Relaxed crystal structures

Mo8N5 (P-4m2), relaxed in r2SCAN:
{"group": "P-4m2", "cell": {"a": 4.193, "c": 8.509}, "sites": [["Mo", "2e", 0, 0, 0.2441], ["Mo", "2f", 0.5, 0.5, 0.2393], ["Mo", "2g", 0, 0.5, 0.5356], ["Mo", "2g", 0, 0.5, 1.0206], ["N", "1a", 0, 0, 0], ["N", "1c", 0.5, 0.5, 0.5], ["N", "2g", 0, 0.5, 0.2696], ["N", "1d", 0, 0, 0.5]]}

Ti5MoN6 (P4/mmm), relaxed in r2SCAN:
{"group": "P4/mmm", "cell": {"a": 3.008, "c": 12.73}, "sites": [["Mo", "1a", 0, 0, 0], ["Ti", "2h", 0.5, 0.5, 0.1657], ["Ti", "2g", 0, 0, 0.3358], ["Ti", "1d", 0.5, 0.5, 0.5], ["N", "1c", 0.5, 0.5, 0], ["N", "2g", 0, 0, 0.1707], ["N", "2h", 0.5, 0.5, 0.3332], ["N", "1b", 0, 0, 0.5]]}

Ti12Mo4N15 (P4/mmm), relaxed in r2SCAN:
{"group": "P4/mmm", "cell": {"a": 5.993, "c": 8.465}, "sites": [["Mo", "4j", 0.2294, 0.2294, 0], ["Ti", "2g", 0, 0, 0.242], ["Ti", "2h", 0.5, 0.5, 0.2431], ["Ti", "4i", 0, 0.5, 0.2469], ["Ti", "4k", 0.2508, 0.2508, 0.5], ["N", "1c", 0.5, 0.5, 0], ["N", "2f", 0, 0.5, 0], ["N", "8r", 0.2493, 0.2493, 0.2538], ["N", "1b", 0, 0, 0.5], ["N", "1d", 0.5, 0.5, 0.5], ["N", "2e", 0, 0.5, 0.5]]}

Hf12Mo4N15 (P4/mmm), relaxed in r2SCAN:
{"group": "P4/mmm", "cell": {"a": 6.329, "c": 8.955}, "sites": [["Mo", "4j", 0.2327, 0.2327, 0], ["Hf", "2g", 0, 0, 0.2295], ["Hf", "2h", 0.5, 0.5, 0.2318], ["Hf", "4i", 0, 0.5, 0.2334], ["Hf", "4k", 0.25, 0.25, 0.5], ["N", "1c", 0.5, 0.5, 0], ["N", "2f", 0, 0.5, 0], ["N", "8r", 0.25, 0.25, 0.2534], ["N", "1b", 0, 0, 0.5], ["N", "1d", 0.5, 0.5, 0.5], ["N", "2e", 0, 0.5, 0.5]]}

Ti15Mo5N19 (P4/m), relaxed in r2SCAN:
{"group": "P4/m", "cell": {"a": 6.711, "c": 8.464}, "sites": [["Mo", "4j", 0.271, 0.0951, 0], ["Mo", "1c", 0.5, 0.5, 0], ["Ti", "2g", 0, 0, 0.2426], ["Ti", "8l", 0.2021, 0.3964, 0.2444], ["Ti", "4k", 0.3006, 0.1026, 0.5], ["Ti", "1d", 0.5, 0.5, 0.5], ["N", "4j", 0.1916, 0.4105, 0], ["N", "8l", 0.3004, 0.0987, 0.2535], ["N", "2h", 0.5, 0.5, 0.2554], ["N", "1b", 0, 0, 0.5], ["N", "4k", 0.1993, 0.401, 0.5]]}

Ti18Mo6N23 (Pmmm), relaxed in r2SCAN:
{"group": "Pmmm", "cell": {"a": 5.991, "b": 9.031, "c": 8.459}, "sites": [["Mo", "4y", 0.2238, 0.1505, 0], ["Mo", "2k", 0.2823, 0.5, 0], ["Ti", "2q", 0, 0, 0.2434], ["Ti", "2s", 0.5, 0, 0.2474], ["Ti", "4u", 0, 0.3301, 0.2456], ["Ti", "4v", 0.5, 0.337, 0.2427], ["Ti", "4z", 0.2495, 0.1675, 0.5], ["Ti", "2l", 0.2504, 0.5, 0.5], ["N", "1b", 0.5, 0, 0], ["N", "2m", 0, 0.341, 0], ["N", "2o", 0.5, 0.3115, 0], ["N", "8A", 0.2505, 0.1662, 0.2536], ["N", "4x", 0.2491, 0.5, 0.2543], ["N", "1c", 0, 0, 0.5], ["N", "1d", 0.5, 0, 0.5], ["N", "2n", 0, 0.3342, 0.5], ["N", "2p", 0.5, 0.3322, 0.5]]}

Ti11Mo5N15 (P4mm), relaxed in r2SCAN:
{"group": "P4mm", "cell": {"a": 5.996, "c": 8.494}, "sites": [["Mo", "4d", 0.2262, 0.2262, 0.001], ["Mo", "1b", 0.5, 0.5, 0.2706], ["Ti", "1b", 0.5, 0.5, 0.7594], ["Ti", "1a", 0, 0, 0.2409], ["Ti", "1a", 0, 0, 0.7625], ["Ti", "2c", 0.5, 0, 0.246], ["Ti", "2c", 0.5, 0, 0.7559], ["Ti", "4d", 0.2542, 0.2542, 0.4989], ["N", "1b", 0.5, 0.5, 1.0015], ["N", "2c", 0.5, 0, 0.0015], ["N", "4d", 0.2456, 0.2456, 0.2531], ["N", "4d", 0.2491, 0.2491, 0.7481], ["N", "1a", 0, 0, 0.5019], ["N", "1b", 0.5, 0.5, 0.5196], ["N", "2c", 0.5, 0, 0.5007]]}

Ti10Mo6N15 (P4/mmm), relaxed in r2SCAN:
{"group": "P4/mmm", "cell": {"a": 6.013, "c": 8.476}, "sites": [["Mo", "4j", 0.2274, 0.2274, 0], ["Mo", "2h", 0.5, 0.5, 0.2573], ["Ti", "2g", 0, 0, 0.2364], ["Ti", "4i", 0, 0.5, 0.2462], ["Ti", "4k", 0.2483, 0.2483, 0.5], ["N", "1c", 0.5, 0.5, 0], ["N", "2f", 0, 0.5, 0], ["N", "8r", 0.2442, 0.2442, 0.2534], ["N", "1b", 0, 0, 0.5], ["N", "1d", 0.5, 0.5, 0.5], ["N", "2e", 0, 0.5, 0.5]]}

Ti11Mo5N15 (P4mm), relaxed in PBEsol:
{"group": "P4mm", "cell": {"a": 5.955, "c": 8.435}, "sites": [["Mo", "4d", 0.2285, 0.2285, 0.001], ["Mo", "1b", 0.5, 0.5, 0.2691], ["Ti", "1b", 0.5, 0.5, 0.7578], ["Ti", "1a", 0, 0, 0.2419], ["Ti", "1a", 0, 0, 0.7618], ["Ti", "2c", 0.5, 0, 0.2483], ["Ti", "2c", 0.5, 0, 0.7549], ["Ti", "4d", 0.2535, 0.2535, 0.5001], ["N", "1b", 0.5, 0.5, 0.0041], ["N", "2c", 0.5, 0, 0.0021], ["N", "4d", 0.246, 0.246, 0.253], ["N", "4d", 0.249, 0.249, 0.7488], ["N", "1a", 0, 0, 0.5022], ["N", "1b", 0.5, 0.5, 0.5178], ["N", "2c", 0.5, 0, 0.5012]]}

Ti11Mo5N15 (P3m1), relaxed in r2SCAN:
{"group": "P3m1", "cell": {"a": 2.953, "c": 40.397}, "sites": [["N", "1a", 0, 0, 0], ["Ti", "1b", "1/3", "2/3", 0.0337], ["N", "1c", "2/3", "1/3", 0.0624], ["Ti", "1a", 0, 0, 0.0926], ["N", "1b", "1/3", "2/3", 0.1236], ["Ti", "1c", "2/3", "1/3", 0.1545], ["N", "1a", 0, 0, 0.1847], ["Ti", "1b", "1/3", "2/3", 0.2149], ["N", "1c", "2/3", "1/3", 0.2457], ["Ti", "1a", 0, 0, 0.2764], ["N", "1b", "1/3", "2/3", 0.3067], ["Ti", "1c", "2/3", "1/3", 0.3373], ["N", "1a", 0, 0, 0.3678], ["Ti", "1b", "1/3", "2/3", 0.3981], ["N", "1c", "2/3", "1/3", 0.4288], ["Ti", "1a", 0, 0, 0.4595], ["N", "1b", "1/3", "2/3", 0.4898], ["Ti", "1c", "2/3", "1/3", 0.52], ["N", "1a", 0, 0, 0.5509], ["Ti", "1b", "1/3", "2/3", 0.5819], ["N", "1c", "2/3", "1/3", 0.6121], ["Ti", "1a", 0, 0, 0.6408], ["N", "1b", "1/3", "2/3", 0.6744], ["Mo", "1c", "2/3", "1/3", 0.7066], ["N", "1b", "1/3", "2/3", 0.74], ["Mo", "1a", 0, 0, 0.7732], ["Mo", "1c", "2/3", "1/3", 0.8311], ["N", "1b", "1/3", "2/3", 0.864], ["Mo", "1c", "2/3", "1/3", 0.8991], ["N", "1a", 0, 0, 0.9341], ["Mo", "1c", "2/3", "1/3", 0.9677]]}

Ti11Mo5N15 (I4mm), relaxed in r2SCAN:
{"group": "I4mm", "cell": {"a": 8.466, "c": 8.501}, "sites": [["Mo", "8d", 0.2362, 0, 0], ["Mo", "2a", 0, 0, 0.2405], ["Ti", "2a", 0, 0, 0.7603], ["Ti", "8d", 0.249, 0, 0.5112], ["Ti", "4b", 0, 0.5, 0.2572], ["Ti", "8c", 0.2537, 0.2537, 0.2645], ["N", "2a", 0, 0, 0.5058], ["N", "4b", 0, 0.5, 0.0069], ["N", "8c", 0.2532, 0.2532, 0.0112], ["N", "8d", 0.2542, 0, 0.2589], ["N", "8d", 0.2488, 0, 0.7503]]}
